Relaxed crystal structures

Sr2NiO3Cl (P4/nmm), relaxed in r2SCAN+rVV10:
{"group": "P4/nmm", "origin": 2, "cell": {"a": 3.811, "c": 14.447}, "sites": [["Sr", "2c", 0.25, 0.25, 0.0948], ["Sr", "2c", 0.25, 0.25, 0.3408], ["Ni", "2c", 0.25, 0.25, 0.7938], ["O", "2c", 0.25, 0.25, 0.9253], ["O", "4f", 0.75, 0.25, 0.2266], ["Cl", "2c", 0.25, 0.25, 0.5764]]}

BaSrTcO4 (P4/nmm), relaxed in r2SCAN+rVV10:
{"group": "P4/nmm", "origin": 2, "cell": {"a": 3.963, "c": 12.994}, "sites": [["Sr", "2c", 0.25, 0.25, 0.1012], ["Ba", "2c", 0.25, 0.25, 0.3929], ["Tc", "2c", 0.25, 0.25, 0.7592], ["O", "2c", 0.25, 0.25, 0.9153], ["O", "4f", 0.75, 0.25, 0.2395], ["O", "2c", 0.25, 0.25, 0.5998]]}

KSrRuO4 (P4/nmm), relaxed in r2SCAN+rVV10:
{"group": "P4/nmm", "origin": 2, "cell": {"a": 3.872, "c": 12.948}, "sites": [["Sr", "2c", 0.25, 0.25, 0.1013], ["K", "2c", 0.25, 0.25, 0.4025], ["Ru", "2c", 0.25, 0.25, 0.7527], ["O", "2c", 0.25, 0.25, 0.9122], ["O", "4f", 0.75, 0.25, 0.2366], ["O", "2c", 0.25, 0.25, 0.6099]]}

KBaRuO4 (P4/nmm), relaxed in r2SCAN+rVV10:
{"group": "P4/nmm", "origin": 2, "cell": {"a": 3.928, "c": 13.323}, "sites": [["Ba", "2c", 0.25, 0.25, 0.1048], ["K", "2c", 0.25, 0.25, 0.4045], ["Ru", "2c", 0.25, 0.25, 0.7437], ["O", "2c", 0.25, 0.25, 0.8996], ["O", "4f", 0.75, 0.25, 0.247], ["O", "2c", 0.25, 0.25, 0.6055]]}

KLaTcO4 (P4/nmm), relaxed in r2SCAN+rVV10:
{"group": "P4/nmm", "origin": 2, "cell": {"a": 3.966, "c": 12.927}, "sites": [["La", "2c", 0.25, 0.25, 0.1086], ["K", "2c", 0.25, 0.25, 0.406], ["Tc", "2c", 0.25, 0.25, 0.7531], ["O", "2c", 0.25, 0.25, 0.9284], ["O", "4f", 0.75, 0.25, 0.2269], ["O", "2c", 0.25, 0.25, 0.6099]]}

NaLaVO4 (P4/nmm), relaxed in r2SCAN+rVV10:
{"group": "P4/nmm", "origin": 2, "cell": {"a": 3.757, "c": 12.55}, "sites": [["La", "2c", 0.25, 0.25, 0.1144], ["Na", "2c", 0.25, 0.25, 0.4035], ["V", "2c", 0.25, 0.25, 0.7185], ["O", "2c", 0.25, 0.25, 0.9235], ["O", "4f", 0.75, 0.25, 0.2477], ["O", "2c", 0.25, 0.25, 0.5855]]}

KLaVO4 (P4/nmm), relaxed in r2SCAN+rVV10:
{"group": "P4/nmm", "origin": 2, "cell": {"a": 3.836, "c": 12.993}, "sites": [["La", "2c", 0.25, 0.25, 0.1087], ["K", "2c", 0.25, 0.25, 0.4002], ["V", "2c", 0.25, 0.25, 0.7407], ["O", "2c", 0.25, 0.25, 0.9254], ["O", "4f", 0.75, 0.25, 0.2318], ["O", "2c", 0.25, 0.25, 0.6112]]}

KLaVO4 (P4/nmm), relaxed in r2SCAN+rVV10:
{"group": "P4/nmm", "origin": 2, "cell": {"a": 3.908, "c": 13.172}, "sites": [["La", "2c", 0.25, 0.25, 0.0995], ["K", "2c", 0.25, 0.25, 0.3958], ["V", "2c", 0.25, 0.25, 0.7297], ["O", "2a", 0.75, 0.25, 0], ["O", "4f", 0.75, 0.25, 0.236], ["O", "2c", 0.25, 0.25, 0.6038]]}

KLaVO4 (P21/m), relaxed in r2SCAN+rVV10:
{"group": "P2_1/m", "cell": {"a": 6.143, "b": 5.752, "c": 7.203, "beta": 106.62}, "sites": [["La", "2e", 0.2056, 0.25, 0.5577], ["K", "2e", 0.2837, 0.25, 0.0684], ["V", "2e", 0.2612, 0.75, 0.3269], ["O", "2e", 0.4296, 0.75, 0.5632], ["O", "2e", 0.4299, 0.75, 0.1705], ["O", "4f", 0.0463, 0.5189, 0.3054]]}
